Relaxed structures: P6/mmm YSi2(11-20) on Cmcm YGe3(001)

3 cells of YSi2(11-20) on 2 of YGe3(001), with [1-101] along [100]; the film is strained by +1.7% and −1.5% in the plane and +0.5% along its normal. The learned potential PET-MAD placed the film on the substrate, for up to three pairs of terminations. DFT then relaxed up to 6 Å on each side of the interface, with the rest of the substrate held and the rest of the film rigid, and the same atoms of each slab alone.

The interface (36 Ge, 36 Si and 30 Y atoms), relaxed in r2SCAN+rVV10:
102
Lattice="-7.9966 0 0 1.9991 -10.5226 0 0 0 35.84" pbc="T T F"
Ge -3.999 -9.979 6.751
Ge -0.001 -9.979 6.751
Y -3.994 -1.661 6.928
Y 0.004 -1.661 6.928
Ge -5.99 -3.856 7.026
Ge -1.992 -3.856 7.026
Ge -5.994 -6.263 7.176
Ge -1.996 -6.263 7.176
Y -5.998 -8.765 8.76
Y -2 -8.765 8.76
Ge -3.989 -4.053 8.756
Ge 0.01 -4.053 8.756
Ge -4.001 -6.526 8.914
Ge -0.003 -6.526 8.914
Ge -5.995 -0.712 8.882
Ge -1.996 -0.712 8.882
Ge -3.998 -9.73 10.843
Ge 0 -9.73 10.843
Y -3.996 -1.76 10.829
Y 0.003 -1.76 10.829
Ge -5.99 -6.471 10.888
Ge -1.992 -6.471 10.888
Ge -5.998 -4 10.985
Ge -2 -4 10.985
Ge -3.97 -6.521 12.703
Ge -0.008 -6.513 12.708
Ge -4.036 -4.061 12.748
Y -5.984 -8.763 12.777
Y -1.977 -8.8 12.783
Ge -0.042 -4.056 12.776
Ge -6.025 -0.819 12.791
Ge -1.977 -0.8 12.809
Ge -5.97 -6.471 14.739
Ge -1.946 -6.434 14.669
Ge -5.941 -3.995 14.719
Y -4.044 -1.772 14.737
Ge -3.999 -9.761 14.755
Ge 0.115 -9.786 14.783
Y -0.001 -1.789 14.891
Ge -2.037 -3.959 15.032
Ge 0.041 -6.611 16.284
Ge -3.908 -6.53 16.403
Y -1.921 -8.754 16.516
Ge -4.124 -4.118 16.687
Y -5.832 -8.68 16.829
Ge -0.172 -4.233 16.81
Ge -2.274 -0.908 16.883
Ge -5.975 -0.676 16.872
Si -0.106 -1.054 18.053
Si -3.403 -2.79 18.707
Si 0.427 -9.791 18.78
Si -3.352 -7.632 18.83
Si -5.38 -6.308 18.819
Si -1.489 -4.137 18.884
Y -6.341 -3.356 18.938
Y -0.357 -6.913 19.169
Y -4.359 -0.004 19.235
Si -6.324 -5.773 20.93
Si -0.317 -4.526 20.9
Si -4.309 -2.364 20.905
Y -1.307 -1.679 20.905
Si -6.365 -1.097 20.888
Si -0.314 -9.302 20.98
Y -5.357 -8.676 20.994
Si -2.358 -8.113 20.983
Y -3.354 -5.256 20.958
Si -5.342 -6.385 22.944
Si -1.327 -4.048 22.929
Si -3.314 -2.862 22.945
Si -7.306 -0.574 22.932
Y -2.31 -10.49 23
Si 0.698 -9.908 22.962
Si -3.356 -7.561 22.982
Y -0.33 -6.949 23.012
Y -6.293 -3.469 22.97
Y -5.317 -8.732 24.946
Y -3.318 -5.224 24.946
Y -1.319 -1.717 24.946
Si -0.322 -9.318 24.965
Si -2.311 -8.147 24.962
Si -6.32 -5.811 24.965
Si -0.312 -4.639 24.962
Si -4.321 -2.303 24.965
Si -6.309 -1.132 24.962
Y -2.32 -10.485 27.023
Si 0.655 -9.885 26.989
Si -3.29 -7.579 26.987
Y -0.32 -6.978 27.023
Si -5.342 -6.378 26.989
Si -1.291 -4.071 26.987
Y -6.318 -3.47 27.023
Si -3.343 -2.87 26.989
Si -7.288 -0.563 26.987
Y -5.319 -8.73 28.792
Y -3.32 -5.222 28.792
Y -1.321 -1.715 28.792
Si -0.278 -9.343 29.08
Si -2.368 -8.117 29.078
Si -6.275 -5.836 29.08
Si -0.369 -4.61 29.078
Si -4.276 -2.328 29.08
Si -6.367 -1.102 29.078

The strained slab of P6/mmm YSi2(11-20) alone (36 Si and 18 Y atoms), relaxed in r2SCAN+rVV10:
54
Lattice="-7.9966 0 0 1.9991 -10.5226 0 0 0 24" pbc="T T F"
Si 0.628 -9.854 6.918
Si -3.317 -7.608 6.917
Si -5.369 -6.347 6.918
Si -1.317 -4.101 6.917
Si -3.37 -2.839 6.918
Si -7.315 -0.593 6.917
Y -2.344 -10.485 7.18
Y -0.344 -6.978 7.18
Y -6.342 -3.47 7.18
Si -0.332 -9.345 8.998
Y -5.343 -8.731 9.001
Si -2.357 -8.118 8.997
Si -6.329 -5.837 8.998
Y -3.344 -5.224 9.002
Si -0.357 -4.611 8.997
Si -4.33 -2.329 8.998
Y -1.344 -1.716 9.001
Si -6.355 -1.103 8.997
Y -2.344 -10.486 11.045
Si 0.659 -9.902 11.007
Si -3.348 -7.562 11.005
Y -0.345 -6.978 11.045
Si -5.339 -6.394 11.007
Si -1.348 -4.055 11.005
Y -6.342 -3.47 11.045
Si -3.34 -2.886 11.007
Si -7.346 -0.547 11.005
Si -0.349 -9.318 13.006
Y -5.344 -8.732 12.987
Si -2.338 -8.147 13.003
Si -6.347 -5.81 13.006
Y -3.345 -5.224 12.987
Si -0.339 -4.639 13.003
Si -4.348 -2.303 13.006
Y -1.346 -1.717 12.987
Si -6.337 -1.132 13.003
Si 0.628 -9.885 15.03
Si -3.317 -7.578 15.028
Si -5.369 -6.378 15.03
Si -1.318 -4.071 15.028
Si -3.37 -2.87 15.03
Si -7.315 -0.563 15.028
Y -2.346 -10.485 15.064
Y -0.347 -6.978 15.064
Y -6.345 -3.47 15.064
Y -5.346 -8.73 16.833
Y -3.347 -5.222 16.833
Y -1.348 -1.715 16.833
Si -0.305 -9.343 17.121
Si -2.395 -8.117 17.119
Si -6.302 -5.836 17.121
Si -0.396 -4.609 17.119
Si -4.303 -2.328 17.121
Si -6.394 -1.102 17.119
